Relaxed structures from a DFT study of interstitial Ar in InAl7N8 (Cm)

They can include metastable forms and reference structures, such as a clean host or a free molecule. Learned potentials proposed many of the starting structures, and made any amorphous part.

A periodic cell (Al56ArIn8N64), relaxed in r2SCAN:
129
Lattice="-10.1702 -6.3149 -0.003 10.1702 -6.3149 0.003 0.0301 -6.3149 10.9582" pbc="T T T"
Al -0.051 -9.465 0.001
N -2.894 -3.168 0.017
Al -0.025 -3.168 0.029
N 1.933 -3.164 0.026
In 5.003 -3.167 0.03
N -3.061 -9.488 0.068
Al -5.175 -6.312 0.067
N -3.244 -6.304 0.087
Al 5.153 -6.294 0.091
N 7.085 -6.322 0.062
In -4.988 -3.168 0.086
Al 2.524 -11.033 0.946
Al 2.568 -7.891 0.931
Al -2.523 -11.054 0.976
N -0.646 -10.927 1.01
N -0.685 -8 0.989
Al -7.653 -7.888 0.962
Al -2.571 -7.895 0.963
Al 7.68 -7.904 0.969
N -5.781 -7.78 1.038
N 4.447 -7.773 1.013
N 4.412 -4.865 1.041
N -5.781 -4.843 1.029
Al 2.539 -4.752 0.961
Al -2.509 -4.743 0.97
N -0.633 -4.648 1.012
N -0.62 -1.695 1.021
Al -0.004 -7.913 2.729
N 1.906 -7.916 2.74
Al -5.108 -4.766 2.749
N -3.176 -11.074 2.757
Al -0.006 -11.038 2.752
N 1.898 -11.046 2.763
N -8.266 -7.916 2.774
Al -5.096 -7.881 2.768
N -3.176 -7.88 2.772
Al 5.07 -7.885 2.759
N 6.993 -7.892 2.764
N -3.181 -4.766 2.754
Al 5.077 -4.761 2.755
Al 0.004 -4.718 2.757
N 1.91 -4.71 2.772
Al -0.004 -1.606 2.768
N -0.686 -9.471 3.507
N -5.799 -6.315 3.52
N 4.356 -6.325 3.499
N -0.708 -3.167 3.539
Al -2.508 -12.629 3.632
N -5.644 -9.495 3.644
Al -2.566 -9.483 3.633
Al 2.572 -9.48 3.641
N 4.488 -9.482 3.649
Al 7.57 -9.497 3.637
Al -2.461 -6.321 3.638
N -0.548 -6.32 3.649
Al 2.471 -6.317 3.637
N -0.583 -12.632 3.66
Al 2.487 -12.639 3.666
Al -7.563 -9.471 3.661
N -3.06 -12.596 5.429
In -4.965 -6.242 5.427
In 0.043 -15.73 5.502
Al -0.034 -12.668 5.513
N 1.948 -12.685 5.533
Al -4.98 -9.515 5.451
N -3.056 -9.517 5.471
In 0.007 -9.482 5.477
N 2.132 -9.488 5.487
Al 5.008 -9.504 5.493
N 6.942 -9.534 5.456
N -8.012 -9.427 5.507
N -2.874 -6.302 5.464
Al -0.01 -6.311 5.513
N 1.956 -6.308 5.507
In 5.009 -6.287 5.456
Al -2.736 -14.227 6.233
N -5.439 -8.012 6.321
Al 2.875 -14.208 6.383
N -0.915 -14.097 6.375
Al -2.505 -11.081 6.409
Al -7.615 -11.018 6.442
Al 7.686 -11.049 6.415
Al -2.542 -7.905 6.434
Al 2.553 -7.903 6.435
N -0.625 -11.197 6.491
Al 2.534 -11.087 6.453
N 4.41 -10.956 6.505
N -5.738 -10.909 6.486
N 4.456 -8.012 6.49
N -0.64 -7.782 6.486
N -0.608 -4.818 6.485
N -3.109 -14.242 8.242
Al -1.17 -14.179 8.225
N 3.098 -14.154 8.243
Al 4.992 -14.241 8.235
Ar 0.896 -14.117 8.218
Al -5.038 -11.068 8.201
N 7.004 -11.064 8.187
N -3.173 -11.012 8.181
Al 5.126 -11.008 8.222
N -3.164 -7.918 8.236
Al -0.002 -7.87 8.229
N 1.926 -7.868 8.24
Al 5.078 -7.922 8.236
Al -0.021 -17.352 8.252
Al -0.033 -11.083 8.255
N 1.919 -11.11 8.275
N -8.234 -11.003 8.262
N 4.398 -9.461 8.996
N -0.703 -6.309 8.987
N -5.615 -12.657 9.131
Al 7.551 -12.661 9.122
Al -7.566 -12.614 9.124
N -0.949 -12.522 9.07
N -5.545 -9.615 9.107
Al -2.497 -9.456 9.112
N -0.555 -9.467 9.134
Al 2.489 -9.477 9.128
Al -2.633 -15.958 9.233
N -0.785 -15.846 9.181
Al 2.779 -15.796 9.151
Al 2.881 -12.566 9.179
Al -2.779 -12.486 9.23
N 4.757 -12.48 9.257
N 1.959 -15.764 10.93
In 0.044 -12.643 10.904
N 2.157 -12.636 10.935
In 0.023 -6.31 10.94
N -8.026 -12.621 10.953

A periodic cell (Al56ArIn8N64, charge +2), relaxed in r2SCAN:
129
Lattice="-10.1702 -6.3149 -0.003 10.1702 -6.3149 0.003 0.0301 -6.3149 10.9582" pbc="T T T"
N -2.944 -9.474 0.019
In -5.043 -9.448 0.03
N -8.016 -6.306 0.01
N 7.037 -6.33 0.038
In -5.029 -3.179 -0.002
Al -0.008 -3.211 0.027
N 1.943 -3.165 0.04
In 0.014 -0.026 0.011
Al -0.055 -9.493 0.056
N 1.899 -9.439 0.059
N -3.353 -6.33 0.095
N 2.353 -6.28 0.112
Al 5.075 -6.31 0.065
In 0.312 -6.429 0.167
Al -5.272 -6.314 0.209
N -0.643 -4.732 0.946
Al -2.537 -11.069 0.972
N -0.651 -10.966 1.028
Al 2.501 -11.025 0.993
N -0.692 -8.008 1.007
Al -7.666 -7.906 0.99
Al -2.578 -7.885 0.965
Al 2.655 -7.909 1.005
Al 7.647 -7.912 0.96
N 4.508 -7.813 1.031
Al -2.55 -4.781 0.954
N 4.506 -4.818 1.049
Al 2.644 -4.685 1.02
N -0.638 -1.736 1.003
N -5.809 -7.826 1.078
N -5.807 -4.79 1.061
Al -0.008 -4.746 2.731
Al -5.065 -11.069 2.788
N -3.16 -11.079 2.787
Al -0.02 -11.054 2.777
Al 5.07 -11.061 2.784
N 1.887 -11.032 2.787
N -8.284 -7.908 2.79
Al -5.105 -7.887 2.794
N -3.189 -7.89 2.776
Al -0.014 -7.937 2.773
N 1.908 -7.911 2.76
Al 5.111 -7.88 2.777
N 7.016 -7.886 2.775
N -3.181 -4.768 2.76
N 1.91 -4.707 2.779
Al -0.02 -1.61 2.758
N -0.716 -9.489 3.531
N -5.802 -6.313 3.536
N 4.379 -6.321 3.522
N -0.722 -3.191 3.475
Al 7.57 -9.489 3.645
N -0.574 -12.651 3.691
Al -2.491 -12.642 3.67
Al 2.478 -12.623 3.661
Al -7.585 -9.465 3.671
N -5.664 -9.475 3.689
Al -2.6 -9.482 3.665
Al 2.59 -9.467 3.656
N 4.515 -9.47 3.671
Al -2.491 -6.329 3.654
N -0.572 -6.332 3.654
Al 2.49 -6.313 3.654
In -0.015 -3.204 5.412
Al -0.01 -12.658 5.534
In -5.078 -12.62 5.475
N -2.965 -12.633 5.505
N 1.942 -12.602 5.526
Al -5.09 -9.465 5.512
N -3.137 -9.485 5.521
In 0.006 -9.517 5.475
N 2.116 -9.467 5.474
Al 5.099 -9.475 5.49
N 7.039 -9.483 5.504
N -8.078 -9.441 5.501
In -5.027 -6.324 5.474
N -2.923 -6.332 5.49
Al -0.017 -6.341 5.505
N 1.927 -6.309 5.501
Al -2.574 -14.217 6.437
Al 2.593 -14.169 6.376
Al 7.651 -11.066 6.443
Al -7.659 -11.038 6.414
Al 2.655 -11.01 6.392
N -5.797 -10.924 6.444
N 4.406 -8.017 6.446
Al -2.506 -7.906 6.445
Al 2.535 -7.889 6.413
N -0.69 -14.144 6.485
Al -2.554 -11.064 6.46
N 4.51 -10.934 6.481
N -5.722 -8.004 6.508
N -0.622 -7.815 6.5
N -0.634 -4.87 6.499
N -0.648 -11.217 6.562
Al 0.028 -14.537 8.09
Al 0.312 -10.995 8.113
N -3.265 -14.245 8.242
N 1.984 -14.167 8.249
N 7.021 -11.05 8.25
N -3.33 -10.989 8.222
Al 5.113 -11.041 8.242
Al -5.206 -10.894 8.159
N 2.132 -10.927 8.198
Al 5.007 -8.025 8.16
Al 0.033 -7.909 8.237
Al 0.002 -4.839 8.24
Al 5.1 -14.194 8.255
N -8.236 -11.052 8.262
N -3.151 -7.924 8.251
N 1.962 -7.844 8.256
N 0.843 -13.147 8.83
N 4.425 -9.493 9.05
N -5.827 -9.411 9.035
N -0.682 -6.376 9.014
Al -2.526 -15.809 9.143
Al -7.549 -12.613 9.137
N -5.548 -12.62 9.148
N -0.503 -9.563 9.108
Al -2.474 -9.493 9.116
N -0.591 -15.884 9.152
Al 2.497 -15.799 9.217
Al -3.58 -12.62 9.179
N 4.561 -12.611 9.161
Al 7.595 -12.648 9.151
Al 2.656 -12.5 9.197
Ar -1.348 -12.398 9.201
Al 2.569 -9.405 9.171
N -2.896 -9.509 10.954

A periodic cell (Al56ArIn8N64, charge +2), relaxed in r2SCAN:
129
Lattice="-10.1702 -6.3149 -0.003 10.1702 -6.3149 0.003 0.0301 -6.3149 10.9582" pbc="T T T"
In -5.074 -9.477 0
N -2.963 -9.481 0.011
Al -0.019 -9.472 0.047
N 1.924 -9.471 0.03
Al -5.107 -6.315 0.035
N -3.151 -6.316 0.03
In 0.006 -6.316 0.012
N 2.116 -6.315 0.02
Al 5.06 -6.315 0.049
N 7.014 -6.315 0.04
N -2.97 -3.15 0.01
N 1.922 -3.159 0.033
Al -0.021 -3.161 0.053
Al 2.54 -11.053 0.945
Al -7.63 -7.888 0.941
Al -2.536 -7.906 0.937
Al -2.539 -4.723 0.937
Al 2.544 -4.73 0.948
Al -2.515 -11.053 0.952
N -0.642 -10.939 1.019
N -0.658 -8.008 1.027
Al 2.543 -7.897 0.952
Al 7.653 -7.893 0.954
N -5.758 -7.783 0.993
N 4.422 -7.783 1.028
N -5.759 -4.847 0.994
N 4.424 -4.847 1.026
N -0.663 -4.625 1.026
N -0.644 -1.69 1.018
Al -5.02 -11.035 2.729
Al 5.041 -11.047 2.73
Al -5.128 -7.895 2.726
N -3.225 -7.914 2.727
Al 5.148 -7.908 2.735
N -3.228 -4.714 2.727
N -3.13 -11.06 2.759
Al 0.006 -11.027 2.761
N 1.922 -11.018 2.768
N -8.25 -7.915 2.76
Al -0.03 -7.888 2.771
N 1.907 -7.87 2.795
N 7.039 -7.882 2.761
Al -0.03 -4.736 2.77
N 1.906 -4.744 2.78
Al 0.004 -1.599 2.76
N -0.683 -9.458 3.544
N -5.78 -6.314 3.5
Al -2.658 -6.313 3.485
Al 2.684 -6.299 3.499
N 4.533 -6.311 3.471
N -0.683 -3.167 3.539
Al -2.457 -12.629 3.643
Al 2.488 -12.626 3.64
Al -7.579 -9.478 3.647
Al -2.57 -9.471 3.638
Al 7.603 -9.471 3.64
N -0.75 -6.311 3.635
N -0.543 -12.627 3.668
N -5.661 -9.483 3.656
Al 2.595 -9.457 3.659
N 4.511 -9.459 3.665
In -4.998 -12.629 5.479
N -2.91 -12.629 5.483
Al 0.013 -12.636 5.514
N 1.973 -12.625 5.503
In 5.04 -12.624 5.465
N -8.018 -9.484 5.493
Al -5.054 -9.46 5.473
N -3.147 -9.502 5.476
In 0.015 -9.46 5.504
Al 5.131 -9.486 5.48
N 2.152 -9.442 5.509
N 7.032 -9.444 5.477
N -2.971 -6.311 5.474
Al -1.115 -6.294 5.482
N 2.841 -6.256 5.45
In 0.026 -3.205 5.499
Ar 1.007 -6.576 5.872
Al -2.493 -14.202 6.441
Al 2.564 -14.199 6.44
Al -2.498 -11.06 6.444
Al 2.567 -11.057 6.443
N -0.613 -14.11 6.486
N -0.618 -11.168 6.497
Al -7.377 -10.902 6.505
N -5.549 -10.891 6.525
N 4.465 -10.924 6.497
Al 7.48 -10.921 6.526
Al 2.845 -8.059 6.543
N 4.653 -8.053 6.533
N -5.703 -8.016 6.489
Al -2.73 -8.004 6.511
N -0.842 -4.798 6.536
N -0.873 -7.855 6.551
Al 0.02 -14.197 8.237
N 1.938 -14.198 8.242
N -8.247 -11.084 8.182
Al 0.022 -11.076 8.245
N 1.938 -11.067 8.246
Al 10.143 -11.07 8.23
N 1.931 -7.886 8.204
Al -4.984 -14.235 8.288
N -3.095 -14.23 8.265
Al 5.038 -14.234 8.274
Al -5 -11.034 8.282
N -3.107 -11.037 8.262
Al 5.048 -11.031 8.275
N 6.947 -11.022 8.305
N -3.231 -7.925 8.302
Al -0.034 -7.898 8.258
N -0.658 -12.636 9.009
N -5.799 -9.5 9.006
N 4.379 -9.453 9.013
N -0.707 -6.321 8.993
Al 2.485 -15.796 9.143
Al -7.542 -12.635 9.118
N -5.617 -12.634 9.132
Al 2.593 -12.633 9.148
Al -2.454 -15.789 9.161
N -0.537 -15.797 9.151
Al -2.534 -12.632 9.151
N 4.504 -12.632 9.161
Al 7.563 -12.632 9.153
Al -2.466 -9.478 9.158
N -0.548 -9.48 9.158
Al 2.495 -9.477 9.156
In -10.134 -12.629 10.949
N -8.026 -12.628 10.939
In -5.05 -9.468 10.955

A periodic cell (Al56ArIn8N64, charge +1, atomic moments summing to 0.8 μB), relaxed in r2SCAN:
129
Lattice="-10.1702 -6.3149 -0.003 10.1702 -6.3149 0.003 0.0301 -6.3149 10.9582" pbc="T T T"
N -2.935 -9.455 0.03
Al 0.008 -9.48 0.006
In -5.06 -9.4 0.02
N -8.075 -6.314 0.005
Al -6.213 -6.287 0.031
In 0.087 -6.324 0.006
N 2.182 -6.309 0.011
Al 5.08 -6.299 0.042
N 7.044 -6.324 0.035
N -2.941 -3.207 0.039
N 1.943 -3.176 0.004
Al 0.031 -3.148 0.013
In 5.081 -9.478 0.054
N -2.154 -6.383 0.057
Al -2.531 -11.057 0.967
N -0.63 -10.932 1.021
Al -7.766 -8.008 1.04
Al -2.318 -7.995 1.034
Al 2.571 -7.877 0.969
Al 7.643 -7.911 0.967
N -5.906 -7.792 1.047
N 4.452 -7.761 1.031
N 4.468 -4.815 1.01
Al -2.267 -4.675 1.039
Al 2.584 -4.739 0.966
N -0.633 -1.704 1.02
Al 2.336 -10.914 1.057
N -0.469 -8.07 1.071
N -6.011 -4.743 1.1
N -0.437 -4.571 1.064
Al 5.042 -11.066 2.748
Al -5.109 -7.855 2.736
N -3.175 -7.874 2.73
N -3.173 -4.772 2.717
Al -5.074 -11.057 2.757
N -3.157 -11.069 2.772
Al -0.066 -11.03 2.803
N 1.826 -11.018 2.848
N -8.312 -7.925 2.821
Al 0.072 -7.92 2.812
N 1.971 -7.911 2.795
Al 5.096 -7.874 2.773
N 7.01 -7.888 2.771
Al 10.125 -7.923 2.796
Al 0.086 -4.713 2.809
N 1.982 -4.717 2.795
N -0.726 -9.452 3.544
N -5.809 -6.309 3.524
N 4.418 -6.307 3.534
N -0.72 -3.182 3.537
Al -2.475 -6.321 3.642
Al -2.501 -12.639 3.67
N -0.593 -12.638 3.684
Al 2.466 -12.627 3.676
Al -7.544 -9.471 3.68
N -5.629 -9.453 3.666
Al -2.607 -9.468 3.671
Al 2.617 -9.473 3.686
N 4.535 -9.475 3.682
Al 7.564 -9.488 3.666
N -0.544 -6.314 3.664
Al 2.541 -6.315 3.678
In -5.054 -12.631 5.492
N -2.946 -12.637 5.502
Al -0.003 -12.636 5.531
N 1.952 -12.635 5.524
In -10.14 -9.476 5.476
N -8.028 -9.467 5.488
Al -5.079 -9.471 5.519
N -3.141 -9.483 5.517
In 0.032 -9.477 5.483
N 2.143 -9.481 5.497
Al 5.092 -9.475 5.527
N 7.033 -9.475 5.516
In -5.057 -6.318 5.472
N -2.95 -6.322 5.471
Al -0.006 -6.319 5.52
N 1.953 -6.318 5.517
Al -2.515 -14.215 6.441
Al 2.597 -14.213 6.434
Al -2.511 -11.058 6.443
Al 2.594 -11.053 6.436
Al 7.642 -11.06 6.431
Al -7.606 -11.041 6.421
Al -2.527 -7.899 6.43
Al 2.569 -7.908 6.426
N -0.635 -14.109 6.501
N -0.632 -11.162 6.499
N -5.728 -10.933 6.488
N 4.466 -10.942 6.501
N -5.7 -8.009 6.502
N 4.448 -8.013 6.497
N -0.657 -7.786 6.48
N -0.657 -4.853 6.478
Al 0.104 -14.226 8.206
N 1.996 -14.211 8.238
Al -5.107 -11.069 8.229
N 1.992 -11.058 8.24
N -8.309 -11.026 8.205
Al 0.099 -11.047 8.208
Al 5.11 -11.029 8.246
Al 10.135 -11.048 8.217
Al -5.059 -7.928 8.249
Al -0.037 -7.908 8.216
N 1.859 -7.929 8.206
Al 5.065 -7.886 8.245
N -3.151 -14.188 8.279
N -3.14 -11.097 8.272
N 7.026 -11.028 8.253
N -3.142 -7.934 8.254
N -0.461 -12.638 8.929
Al -2.299 -12.661 9.04
Al -7.76 -12.638 8.969
N -5.903 -12.646 9.043
N -5.742 -9.503 9.032
N 4.425 -9.459 9.021
N -0.68 -6.319 8.989
Al -2.474 -15.775 9.142
N -0.559 -15.775 9.139
Al 2.535 -15.797 9.129
Al 2.646 -12.633 9.131
N 4.567 -12.634 9.149
Al 7.587 -12.637 9.132
Al -2.471 -9.505 9.147
N -0.552 -9.496 9.147
Al 2.539 -9.471 9.124
Ar -4.13 -12.189 10.765
N 1.944 -15.746 10.958
In 10.142 -12.635 10.958

A periodic cell (Al28ArIn4N32, charge +1, atomic moments summing to 0.8 μB), relaxed in r2SCAN:
65
Lattice="-5.0701 6.3149 5.4776 5.0701 6.3149 -5.4776 -5.1002 6.3149 -5.4806" pbc="T T T"
Al 0.213 11.138 -8.288
N 0.49 9.478 -7.478
Al -2.578 12.589 -7.35
Ar -1.628 9.482 -7.257
N -0.608 12.564 -7.332
Al -2.651 15.794 -7.33
N 1.889 6.325 -5.47
Al -0.061 6.371 -5.496
N -3.002 12.598 -5.523
Al -0.06 12.587 -5.496
N -3.205 15.794 -5.477
N -3.475 9.479 -5.382
N 2.377 9.479 -5.412
In 0.263 9.479 -5.334
Al -2.529 14.187 -4.649
N -0.713 7.846 -4.509
Al 2.554 7.83 -4.492
Al -2.64 7.943 -4.548
Al -2.64 11.015 -4.548
N -0.713 11.111 -4.509
N -5.783 7.901 -4.412
N -5.783 11.056 -4.411
N -5.781 14.338 -4.409
N -5.781 17.248 -4.409
N -2.959 4.843 -2.82
N 1.661 4.803 -2.763
Al -0.233 4.899 -2.836
Al -4.858 14.134 -2.81
N -2.959 14.115 -2.819
Al -5.122 7.9 -2.701
N -3.219 7.939 -2.713
Al -0.046 7.916 -2.736
N 1.864 7.879 -2.725
N -3.219 11.018 -2.713
Al -0.046 11.042 -2.736
Al -5.123 11.057 -2.701
N -5.835 9.478 -1.979
Al -2.552 3.164 -1.865
N -0.563 3.164 -1.862
N -0.752 6.41 -1.945
N -0.752 12.547 -1.945
Al -7.648 12.685 -1.872
N -5.679 12.709 -1.854
Al 1.343 3.164 -1.795
Al -2.596 6.401 -1.821
Al -2.519 9.479 -1.831
N -0.604 9.479 -1.812
Al -2.597 12.556 -1.821
N -3.181 6.318 0.008
In -0.001 6.353 -0.02
In -5.05 9.479 -0.041
N -2.953 9.479 0.006
Al -0.064 9.479 0.05
In -0.001 12.603 -0.02
N -8.073 12.675 -0.045
Al -0.329 3.164 0.193
Al -7.599 11.085 0.828
N -5.759 7.763 0.876
N -5.759 11.194 0.875
Al -2.516 4.813 0.986
Al -2.589 7.905 0.98
Al -2.59 11.053 0.98
Al -5.303 7.744 2.642
N -3.408 7.841 2.715
N -3.206 4.765 2.753

A periodic cell (Al28ArIn4N32, charge +1, atomic moments summing to 0.7 μB), relaxed in r2SCAN:
65
Lattice="-5.0701 6.3149 5.4776 5.0701 6.3149 -5.4776 -5.1002 6.3149 -5.4806" pbc="T T T"
Al -0.061 11.055 -8.198
Al -2.605 9.473 -7.362
N -0.724 9.485 -7.443
N -0.705 12.655 -7.381
Al -2.585 12.616 -7.326
Al -2.738 15.705 -7.084
In -5.083 6.334 -5.493
N -2.982 6.326 -5.49
Al -0.074 6.319 -5.456
Al -4.985 9.429 -5.515
N -3.091 9.484 -5.536
In 0.059 9.521 -5.483
N -2.99 12.654 -5.476
Al -0.27 12.796 -5.536
N 2.151 9.244 -5.41
N -3.258 15.784 -5.326
Al -2.508 7.934 -4.625
Al -2.524 11.065 -4.554
Al 2.466 7.679 -4.547
N -0.649 7.81 -4.491
N -5.821 8.047 -4.476
N -0.621 11.245 -4.513
Al -2.631 14.224 -4.451
N -5.818 14.307 -4.484
N -5.776 17.288 -4.466
N -5.484 10.824 -4.418
N -3.213 8.04 -2.89
Al -5.118 7.921 -2.758
N -3.213 4.769 -2.653
Al -0.066 4.767 -2.732
N 1.851 4.755 -2.734
Al -0.049 7.894 -2.734
N 1.87 7.877 -2.71
Al -4.971 11.074 -2.676
N -3.109 11.076 -2.73
Al 0.02 11.073 -2.747
Al -5.132 14.233 -2.723
N -3.225 14.233 -2.666
N -0.771 6.344 -1.951
Al -2.656 6.487 -2.006
N -5.903 9.494 -2.034
N -0.689 12.645 -1.973
Al -2.49 9.521 -1.87
Al -7.585 12.578 -1.86
Al -2.495 3.143 -1.767
N -0.578 3.17 -1.814
N -0.584 9.483 -1.825
N -5.667 12.625 -1.833
Al -2.577 12.644 -1.83
N -3.557 7.168 -0.442
N -2.993 9.639 -0.055
In -0.017 6.288 0.006
In -5.104 9.513 -0.032
Al -0.086 9.488 0.05
N -3.204 12.555 -0.013
Ar -2.755 5.412 0.444
Al -2.584 8.099 0.903
N -5.858 7.888 1.027
Al -7.661 11.071 0.992
Al -2.551 11.092 0.957
N -5.792 11.182 1.006
Al -1.956 3.693 1.591
Al -5.105 7.899 2.726
N -3.184 7.859 2.7
N -3.137 4.603 2.894

A periodic cell (Al28ArIn4N32), relaxed in r2SCAN:
65
Lattice="-5.0701 6.3149 5.4776 5.0701 6.3149 -5.4776 -5.1002 6.3149 -5.4806" pbc="T T T"
Al -0.045 10.982 -8.257
N -0.723 9.438 -7.46
Al -2.606 9.443 -7.285
Al -2.51 12.638 -7.294
N -0.599 12.583 -7.33
Ar -4.244 15.108 -5.82
Al 0.014 6.357 -5.471
N 1.923 6.352 -5.5
Al -5.12 9.416 -5.455
N 2.117 9.431 -5.512
In 0.012 9.451 -5.515
Al -0.01 12.534 -5.498
N -2.957 12.663 -5.457
In -5.062 18.799 -5.492
N -3.172 9.455 -5.447
In -5.126 12.598 -5.424
Al -2.549 7.856 -4.563
Al 2.563 7.88 -4.552
Al -2.54 11.052 -4.566
N -0.68 7.783 -4.507
N -5.734 7.91 -4.54
N -5.781 10.878 -4.498
N -0.674 11.121 -4.502
Al -2.265 14.177 -4.496
N -5.932 17.225 -4.456
N -6.08 14.161 -4.379
N -3.172 4.691 -2.773
Al -5.078 7.811 -2.808
N -3.205 7.812 -2.781
Al -0.075 7.89 -2.762
Al -5.085 11.053 -2.789
N -3.222 11.091 -2.793
Al -5.154 14.19 -2.77
N -3.184 14.216 -2.797
N 1.923 7.899 -2.734
Al -0.077 11.016 -2.744
N 1.903 4.746 -2.627
Al 0.02 4.77 -2.637
N -5.559 9.429 -2.104
Al -2.732 9.458 -2.01
N -0.877 9.479 -1.963
Al -2.511 3.137 -1.87
N -0.711 6.337 -1.915
Al -7.422 9.472 -1.882
Al -2.61 12.629 -1.863
N -0.732 12.58 -1.95
N -0.593 3.143 -1.824
Al -2.601 6.272 -1.846
Al -7.576 12.571 -1.807
N -5.661 12.596 -1.82
N -3.184 6.193 -0.022
N -2.987 9.447 -0.015
Al -1.135 9.401 0.019
N -7.259 9.513 0.036
In -5.135 9.488 -0.014
N -8.016 12.56 0.017
Al -2.548 4.669 0.937
Al -2.822 7.719 1.042
Al -7.375 11.074 0.983
Al -2.724 11.141 1.017
N -5.455 7.666 1.052
N -5.483 11.274 1.09
N -3.173 4.685 2.778
Al -5.072 7.832 2.84
N -3.209 7.828 2.89

A periodic cell (Al28ArIn4N32, charge +2), relaxed in HSE06:
65
Lattice="-5.0701 6.3149 5.4776 5.0701 6.3149 -5.4776 -5.1002 6.3149 -5.4806" pbc="T T T"
Al 0.013 11.002 -8.127
N -0.737 9.439 -7.436
Al -2.621 9.448 -7.305
Al -2.517 12.603 -7.335
N -0.604 12.606 -7.31
Al -2.624 15.755 -7.334
N 2.679 6.361 -5.517
In -0.007 9.401 -5.483
N 2.109 9.429 -5.48
Al -5.095 9.513 -5.479
N -3.194 9.512 -5.484
N -2.985 12.608 -5.511
Al -0.041 12.6 -5.456
Al -5.072 15.692 -5.496
N -3.173 15.706 -5.504
Ar 1.011 5.941 -5.097
Al -2.546 11.051 -4.562
Al -2.546 14.167 -4.569
N -0.863 7.819 -4.454
N -5.566 8.025 -4.459
Al 2.76 8.037 -4.461
N -5.769 10.936 -4.489
N -0.672 11.117 -4.505
N -5.766 14.287 -4.494
N -5.501 17.184 -4.455
Al -2.726 8.017 -4.449
N 1.921 4.716 -2.767
N 1.904 7.842 -2.791
Al -0.054 7.854 -2.765
Al -0.008 10.999 -2.781
N -3.184 4.683 -2.65
Al -0.061 4.713 -2.731
Al -5.079 7.897 -2.666
Al -5.138 11.033 -2.739
N -3.189 11.046 -2.718
Al -5.136 14.191 -2.742
N -3.191 14.189 -2.74
N -3.2 7.914 -2.642
N -0.698 6.29 -1.982
N -5.807 9.465 -1.961
Al -7.739 12.605 -2.023
Al -2.442 12.626 -2.019
N -0.585 12.609 -2.024
N -5.829 12.615 -1.873
Al -2.497 3.111 -1.826
N -0.584 3.129 -1.828
Al -2.588 6.298 -1.822
N -0.58 9.446 -1.833
Al -2.493 9.482 -1.816
N -3.16 6.297 0.011
In 0.014 6.294 -0.026
In -5.093 9.464 -0.009
N -2.958 9.493 0.014
N -8.043 12.616 -0.031
Al -6.2 12.651 -0.031
Al -2.541 4.721 0.906
Al -2.538 7.865 0.908
N -5.743 7.767 0.979
Al -7.823 10.91 1.005
N -5.945 11.082 1.028
Al -2.219 10.811 1.077
N -3.194 4.682 2.7
Al -5.072 7.897 2.7
N -3.19 7.902 2.703
In -5.054 6.299 5.446

A periodic cell (Al28ArIn4N32, charge +1, net moment 1 μB), relaxed in HSE06:
65
Lattice="-5.0701 6.3149 5.4776 5.0701 6.3149 -5.4776 -5.1002 6.3149 -5.4806" pbc="T T T"
Al -0.089 11.051 -8.188
N -0.714 9.471 -7.414
N -0.597 12.633 -7.254
Al -2.608 9.471 -7.248
Al -2.511 12.666 -7.249
N 1.89 6.401 -5.459
In 0.01 9.471 -5.459
N 2.111 9.471 -5.465
N -2.961 6.255 -5.419
Al 0 6.395 -5.432
Al -5.117 9.471 -5.409
N -3.166 9.471 -5.409
Al 0 12.547 -5.432
In -5.092 12.705 -5.423
N -2.961 12.687 -5.419
In -5.092 18.867 -5.425
Ar -4.167 15.785 -4.874
Al -2.554 7.881 -4.518
Al 2.551 7.916 -4.515
N -5.742 7.977 -4.472
N -5.742 10.965 -4.472
Al -2.554 11.061 -4.517
N -0.683 7.807 -4.433
N -0.683 11.135 -4.432
Al -2.254 14.111 -4.448
N -6.051 14.211 -4.367
N -6.05 17.362 -4.367
N -3.165 4.722 -2.749
Al -5.08 7.857 -2.746
N -3.199 7.855 -2.726
Al -0.05 7.905 -2.676
N 1.901 7.907 -2.681
Al -0.05 11.038 -2.675
Al -5.08 11.085 -2.746
N -3.199 11.087 -2.725
Al -5.159 14.206 -2.71
N -3.165 14.221 -2.75
Al 0.007 4.768 -2.59
N 1.876 4.776 -2.563
N -5.628 9.471 -2.035
Al -2.653 9.471 -1.959
N -0.716 6.338 -1.896
Al -7.504 9.472 -1.928
N -0.717 12.605 -1.896
Al -2.51 3.156 -1.82
N -0.597 3.156 -1.776
Al -2.6 6.296 -1.803
N -0.749 9.471 -1.788
Al -7.581 12.592 -1.771
N -5.668 12.624 -1.776
Al -2.601 12.646 -1.804
N -3.18 6.227 0.019
N -7.263 9.472 -0.029
In -5.072 9.472 -0.006
N -2.976 9.472 0.021
Al -1.133 9.471 0.085
Al -2.518 4.712 0.962
Al -7.325 11.146 1.029
N -5.465 7.715 1.086
Al -2.789 7.74 1.076
N -5.466 11.228 1.087
Al -2.789 11.203 1.076
N -3.17 4.722 2.796
Al -5.064 7.86 2.888
N -3.194 7.852 2.914
